Relaxed point defects in CuHg2InS4 (Pmn21)

Each is one defect in a periodic cell, named by the atoms that it adds and removes. Nearby atoms may have rearranged, and its site needn't be the most stable one. Unless it was free, the lattice is the bulk crystal's, which may come from another functional.

In in place of one S atom (Cu6Hg12In7S23, charge +2, atomic moments summing to 0.6 μB), relaxed in r2SCAN:
48
Lattice="0 7.0589 -6.6476 8.0223 0 -6.6476 -8.0223 -7.0589 -6.6476" pbc="T T T"
Hg 2.325 2.638 -16.851
In 0.036 -1.226 -16.629
In -0.052 1.43 -15.299
Hg -2.104 -2.407 -13.473
Hg 2.031 -2.356 -13.495
Hg 6.024 4.65 -13.369
Cu 0.004 -5.978 -13.272
In -4.039 1.068 -13.342
In 4.021 1.101 -13.312
Cu -0.015 1.097 -12.685
S -1.888 -4.831 -12.604
S -1.931 2.245 -12.607
S 1.896 2.251 -12.605
S -0.031 -1.115 -12.502
S -4.009 -1.158 -12.298
S 3.953 -1.155 -12.29
Hg -5.988 -4.864 -10.098
Hg -2.249 -4.422 -10.144
Hg 6.074 2.276 -10.061
Cu -4.066 -1.068 -10.002
In -0.027 -1.14 -10.006
Cu 3.964 -1.149 -9.995
Hg -1.917 2.37 -9.954
Cu 4.017 5.874 -10.007
Hg 2.072 2.376 -9.931
S -5.85 -2.365 -9.355
S 5.887 4.737 -9.344
S 2.125 4.823 -9.278
S -3.904 -6.124 -9.174
S 2.089 -2.174 -9.191
S -2.18 -2.086 -9.21
S -4.052 1.045 -9.179
S 4.045 0.967 -9.179
S 0.038 1.114 -8.974
Cu 0.019 1.114 -6.674
In 4.016 1.089 -6.692
Hg 1.986 4.701 -6.693
Hg -2.02 -2.328 -6.64
Hg 1.995 -2.3 -6.578
S -6.138 -4.823 -5.977
S -1.885 2.208 -5.977
S 1.906 2.225 -5.988
S -0.031 -0.984 -5.808
S -0.019 6.02 -5.824
S 4.047 -1.156 -5.657
In -0.014 -1.14 -3.316
S -2.152 -2.25 -2.646
S 0.035 1.115 -2.278

In in place of one S atom (Cu6Hg12In7S23, charge -2, atomic moments summing to 0.7 μB), relaxed in r2SCAN:
48
Lattice="0 7.0589 -6.6476 8.0223 0 -6.6476 -8.0223 -7.0589 -6.6476" pbc="T T T"
Hg 1.341 1.683 -17.713
In 0.026 -1.003 -16.625
S -2.128 -2.304 -15.937
In 0.521 1.39 -15.134
Cu -0.007 -6.001 -13.499
Hg 2.005 -2.068 -13.544
In -3.855 1.124 -13.53
Hg -2.05 -2.39 -13.37
Hg 5.955 4.635 -13.382
In 4.002 1.129 -13.192
S -1.862 -4.836 -12.68
Cu 0.037 1.183 -12.658
S -1.921 2.281 -12.428
S -3.983 -1.02 -12.29
S -0.029 -1.043 -12.337
S 1.977 2.324 -12.275
S 3.981 -1.142 -12.215
Hg -1.456 -4.469 -9.951
Cu -4.128 -0.857 -9.974
Hg 5.986 2.329 -9.969
Cu 4.041 5.884 -9.971
Hg -5.827 -4.812 -9.939
Cu 3.88 -1.242 -9.913
In 0.023 -1.132 -9.828
Hg -2.248 2.173 -9.825
Hg 2.075 2.429 -9.705
S -5.856 -2.283 -9.435
S -3.693 -6.072 -9.34
S 2.045 -2.409 -9.281
S -2.243 -1.924 -9.213
S 2.138 4.906 -9.168
S 4.018 0.897 -9.097
S -4.399 1.197 -8.973
S -0.031 1.193 -8.909
S -5.999 -4.701 -6.769
Hg 1.992 -2.372 -6.792
Hg -2.062 -2.393 -6.746
Cu 0.018 1.07 -6.609
In 4.045 1.098 -6.614
Hg 2.003 4.721 -6.55
S -1.879 2.218 -5.907
S 1.92 2.224 -5.93
S -0.09 6.015 -5.924
S -0.02 -1.067 -5.826
S 3.977 -1.179 -5.644
In -0.042 -1.248 -3.355
S -2.176 -2.305 -2.649
S 0.003 1.048 -2.497

In in place of one Cu atom (Cu5Hg12In7S24, charge +2), relaxed in r2SCAN:
48
Lattice="0 7.0589 -6.6476 8.0223 0 -6.6476 -8.0223 -7.0589 -6.6476" pbc="T T T"
In -0.012 -1.155 -16.598
Hg 2.081 2.407 -16.449
S -2.145 -2.233 -15.915
S 0.039 1.107 -15.617
Hg -2.017 -2.225 -13.379
Hg 2.009 -2.162 -13.377
Hg 5.842 4.601 -13.448
In 0.003 -5.918 -13.295
In -3.954 1.102 -13.305
Cu -0.006 1.124 -13.312
In 4.033 1.128 -13.305
S -1.871 2.241 -12.592
S 1.895 2.237 -12.628
S -2.038 -4.729 -12.505
S -0.025 -0.98 -12.446
S -4.044 -1.137 -12.255
Hg -5.821 -4.631 -10.072
Hg 1.996 2.298 -10.086
Hg 5.897 2.408 -10.058
Cu -4.02 -1.121 -9.956
In -0.013 -1.123 -9.956
Cu 3.987 -1.136 -10.01
Hg -1.945 2.336 -10.024
Cu 4 5.915 -9.996
Hg -1.96 -4.666 -9.803
S -5.906 -2.234 -9.263
S -2.146 -2.221 -9.265
S 2.121 4.786 -9.33
S 2.115 -2.206 -9.246
S 4.012 0.98 -9.166
S -3.991 -6.093 -9.143
S -3.962 0.992 -9.148
S 0.024 1.136 -8.942
Hg 2.156 4.627 -6.819
Hg -2.013 -2.378 -6.693
Hg 1.977 -2.359 -6.667
Cu 0.009 1.113 -6.654
In 3.936 1.076 -6.699
S -6.001 -4.7 -5.857
S -1.866 2.239 -5.935
S 1.876 2.247 -5.938
S -0.021 -0.998 -5.839
S -0.009 5.87 -5.818
S -3.988 -1.128 -5.635
S 4.013 -1.142 -5.635
In -0.014 -1.212 -3.374
S -2.154 -2.252 -2.67
S 0.024 1.148 -2.483

In in place of one Hg atom (Cu6Hg11In7S24, charge +1), relaxed in r2SCAN:
48
Lattice="0 7.0589 -6.6476 8.0223 0 -6.6476 -8.0223 -7.0589 -6.6476" pbc="T T T"
In -0.002 -1.176 -16.656
In 2.014 2.334 -16.633
S -2.132 -2.238 -15.918
S 0.032 1.159 -15.667
Hg 1.985 -2.29 -13.367
Cu 0.019 -5.923 -13.282
Hg -2.044 -2.391 -13.349
In -3.99 1.105 -13.286
Cu 0.001 1.128 -13.345
In 4.015 1.14 -13.274
Hg 6.01 4.672 -13.34
S -1.888 -4.827 -12.589
S -1.873 2.234 -12.602
S 1.882 2.236 -12.589
S -0.04 -0.995 -12.502
S -4.023 -1.143 -12.271
Hg -5.993 -4.732 -10.051
Hg -2.068 -4.656 -10.04
Cu 3.984 -1.159 -9.998
Cu -4.033 -1.096 -9.971
In -0.034 -1.136 -10.019
Hg 6.056 2.343 -9.991
Hg -1.875 2.397 -10.031
Hg 2.046 2.353 -10.004
Cu 3.993 5.919 -9.966
S -5.902 -2.258 -9.263
S 2.089 -2.32 -9.271
S -2.148 -2.21 -9.259
S 2.106 4.81 -9.268
S 4.022 0.967 -9.158
S -4.021 1.066 -9.166
S -3.994 -6.066 -9.123
S 0.028 1.099 -8.954
Hg -2.005 -2.378 -6.69
Cu 0.012 1.113 -6.651
In 4.01 1.12 -6.672
Hg 1.994 4.703 -6.701
Hg 2.016 -2.357 -6.593
S 1.896 2.246 -5.953
S -6.116 -4.801 -5.852
S -1.879 2.231 -5.933
S -0.015 -1.004 -5.826
S -0.013 6.056 -5.836
S -4.013 -1.137 -5.648
S 4.026 -1.129 -5.627
In -0.009 -1.121 -3.329
S -2.137 -2.238 -2.621
S 0.036 1.138 -2.287

Hg in place of one Cu atom (Cu11Hg25In12S48, charge +1), relaxed in r2SCAN:
96
Lattice="8.0223 7.0589 -6.6476 -8.0223 7.0589 -6.6476 0 14.1179 6.6476" pbc="T T T"
In -0.005 20.055 -9.971
In 0.001 12.942 -9.901
S -2.143 11.859 -9.243
S 2.141 11.857 -9.24
S 0.016 22.317 -8.954
S 0.014 15.229 -8.948
In -3.935 8.191 -6.681
Cu 0.001 8.185 -6.66
In 3.932 8.183 -6.682
Hg -2.031 11.768 -6.669
Hg 2.01 11.78 -6.673
Hg -5.994 11.911 -6.736
Hg 5.971 11.883 -6.727
Hg -2.013 18.834 -6.671
Hg 2.002 18.847 -6.673
Cu 0.012 22.328 -6.665
Cu 0 15.246 -6.64
In -4.008 15.279 -6.649
In 4.01 15.276 -6.648
S -1.86 9.319 -5.927
S 1.862 9.322 -5.931
S -5.939 9.45 -5.86
S 5.938 9.437 -5.853
S -1.885 16.384 -5.944
S 1.887 16.387 -5.95
S -1.899 23.406 -5.939
S 1.911 23.419 -5.947
S -0.012 13.129 -5.82
S -0.007 20.213 -5.828
S 0 26.982 -5.744
S -4 13.032 -5.603
S 3.987 13.029 -5.602
In -0.001 5.947 -3.356
Hg 2.01 9.418 -3.364
Hg -5.996 16.457 -3.393
Hg -1.969 16.489 -3.369
Hg 2.018 16.479 -3.384
Hg 6.045 16.469 -3.372
Cu -4.009 20.04 -3.361
In -0.003 20.053 -3.352
Hg -1.961 23.532 -3.366
Hg 2.007 23.532 -3.384
Cu -4.012 5.937 -3.325
Cu 4.012 5.936 -3.329
Hg -1.962 9.423 -3.349
Cu -4.011 12.993 -3.309
In -0.004 12.99 -3.339
Cu 4.003 12.991 -3.309
Cu 3.993 20.035 -3.344
Hg -5.976 9.439 -3.241
Hg 6.023 9.439 -3.23
S -2.118 4.827 -2.625
S 2.115 4.825 -2.627
S -5.908 11.895 -2.6
S -2.121 11.873 -2.625
S 2.111 11.87 -2.627
S 5.9 11.896 -2.6
S -5.903 18.929 -2.649
S -2.122 18.941 -2.628
S 2.109 18.931 -2.625
S 5.891 18.933 -2.635
S 4.006 8.05 -2.483
S -3.98 8.051 -2.482
S -3.989 15.123 -2.509
S 4.019 15.123 -2.513
S -3.992 22.157 -2.507
S 4.014 22.158 -2.506
S 0.014 8.176 -2.283
S 0.014 15.248 -2.315
S 0.016 22.299 -2.301
Hg -2.025 11.753 -0.06
Hg 2.004 11.77 -0.065
Hg 5.892 18.75 -0.086
Hg -5.881 18.768 -0.111
Hg -2.007 18.823 -0.066
Hg 1.993 18.834 -0.065
Hg 0.001 1.108 0.016
Cu 0 8.187 0.013
In -4.001 15.241 -0.034
In 4.009 15.245 -0.039
Cu 0.002 15.271 -0.031
S -1.887 9.318 0.708
S 1.888 9.323 0.699
S -1.894 16.377 0.686
S 1.901 16.378 0.681
S -0.014 6.072 0.841
S -0.011 13.137 0.781
S -0.009 20.189 0.816
S -4.005 12.999 1.015
S 3.995 13 1.002
S -4.005 20.074 1.027
S 4.001 20.064 1.023
In -0.008 12.935 3.247
Hg -2.085 16.528 3.231
Hg 2.131 16.529 3.215
S 0.014 15.265 4.115

Cu in place of one Hg atom (Cu13Hg23In12S48, charge -1), relaxed in r2SCAN:
96
Lattice="8.0223 7.0589 -6.6476 -8.0223 7.0589 -6.6476 0 14.1179 6.6476" pbc="T T T"
In 0.018 13.058 -9.969
In 0.05 19.964 -9.994
S -2.098 11.895 -9.267
S 2.117 11.873 -9.269
S 0.194 15.337 -9.041
S 0.017 22.249 -8.976
Hg 2.007 18.829 -6.856
In 3.977 15.262 -6.753
Cu -0.004 8.177 -6.661
In 4.02 8.202 -6.664
Hg -2.03 11.751 -6.683
Hg 2 11.775 -6.692
Hg 5.993 11.761 -6.677
In -4.017 15.236 -6.677
Cu 0.011 15.276 -6.744
Hg -2.02 18.823 -6.704
Cu 0 22.313 -6.681
In -4.069 8.237 -6.62
Hg -6.038 11.644 -6.648
S -1.894 16.363 -5.966
S 1.896 23.428 -5.954
S -1.896 9.303 -5.945
S 1.89 9.309 -5.949
S 6.128 9.314 -5.932
S -0.017 13.158 -5.854
S 1.888 16.384 -5.947
S -1.896 23.425 -5.937
S 0.005 20.181 -5.848
S -0.009 27.246 -5.818
S -6.118 9.299 -5.701
S -4.037 12.993 -5.632
S 3.994 13.028 -5.644
Hg -2.086 9.341 -3.352
Cu -6.01 9.353 -3.377
Hg 2.011 9.399 -3.369
In -0.031 12.982 -3.368
Hg -2.008 16.443 -3.381
Hg 6.056 16.447 -3.39
Hg -6.002 16.452 -3.372
Hg 2.014 16.464 -3.41
In -0.005 20.032 -3.369
Hg 2.017 23.541 -3.376
In 0.002 5.925 -3.324
Cu 4.012 5.933 -3.325
Cu -4.034 5.995 -3.316
Hg 6.148 9.403 -3.307
Cu -4.086 12.883 -3.323
Cu 3.987 12.99 -3.337
Cu -4.033 20.04 -3.315
Cu 3.999 20.03 -3.343
Hg -1.988 23.548 -3.347
S -5.936 11.613 -2.722
S -2.14 4.843 -2.616
S 2.117 4.81 -2.593
S -4.194 8.162 -2.576
S -2.128 11.848 -2.628
S 2.092 11.87 -2.63
S 5.89 11.876 -2.633
S -5.924 18.913 -2.614
S -2.126 18.911 -2.632
S 2.105 18.919 -2.614
S 5.901 18.912 -2.627
S 4.039 8.068 -2.513
S -4.022 15.042 -2.51
S 4.017 15.115 -2.496
S -4.008 22.173 -2.469
S 4.023 22.163 -2.506
S -0.01 8.186 -2.303
S 0.004 15.236 -2.315
S 0.009 22.282 -2.314
Hg -2.031 11.751 -0.056
Hg 1.995 11.78 -0.052
Cu -0.002 8.184 0.004
In -4.013 15.236 -0.028
Cu -0.011 15.264 -0.02
In 4.009 15.252 -0.018
Hg -6.01 18.841 -0.03
Hg -2.04 18.828 -0.049
Hg 2.006 18.832 -0.047
Hg 6.011 18.822 -0.042
Cu 0.056 1.163 0.065
S -1.915 9.298 0.681
S 1.895 9.317 0.699
S -1.906 16.372 0.711
S 1.891 16.37 0.706
S 0 6.056 0.816
S -0.02 13.14 0.832
S -0.011 20.176 0.835
S -4.046 12.98 1.004
S 3.999 13.002 1.028
S -4.014 20.071 1.024
S 4.004 20.061 1.021
In -0.01 13.003 3.316
Hg -1.967 16.493 3.307
Hg 2.022 16.475 3.28
S 0.022 15.248 4.39
